Relaxed point defects in CaPd9Hg2 (I4/mmm)

Each is one defect in a periodic cell, named by the atoms that it adds and removes. Nearby atoms may have rearranged, and its site needn't be the most stable one. Unless it was free, the lattice is the bulk crystal's, which may come from another functional.

One interstitial H atom (Ca2HHg4Pd18), relaxed in r2SCAN with the lattice free:
25
Lattice="4.0309 4.0309 0 2.0034 -2.0034 12.2918 0 0 -24.5836" pbc="T T T"
Hg 0.08 0.028 -20.515
Pd 2.095 2.044 -20.521
Pd 0.08 0.028 -16.486
Hg 2.095 2.044 -16.511
Pd 2.081 0.033 -14.487
Pd 4.106 2.058 -14.487
Pd 0.08 0.028 -12.363
Ca 2.095 2.044 -12.354
Pd 2.086 0.035 -10.228
Pd 4.104 2.053 -10.228
Pd 0.08 0.028 -8.216
Hg 2.095 2.044 -8.221
Pd 2.09 0.032 -6.218
Pd 4.107 2.049 -6.218
Hg 0.08 0.028 -4.223
Pd 2.095 2.044 -4.225
Pd 2.088 0.026 -2.195
Pd 4.113 2.051 -2.195
H 2.095 2.044 -1.871
Ca 0.08 0.028 -0.059
Pd 2.095 2.044 -0.022
Pd 2.09 0.031 2.064
Pd 4.108 2.049 2.064
Pd 2.087 0.035 6.073
Pd 4.104 2.052 6.073
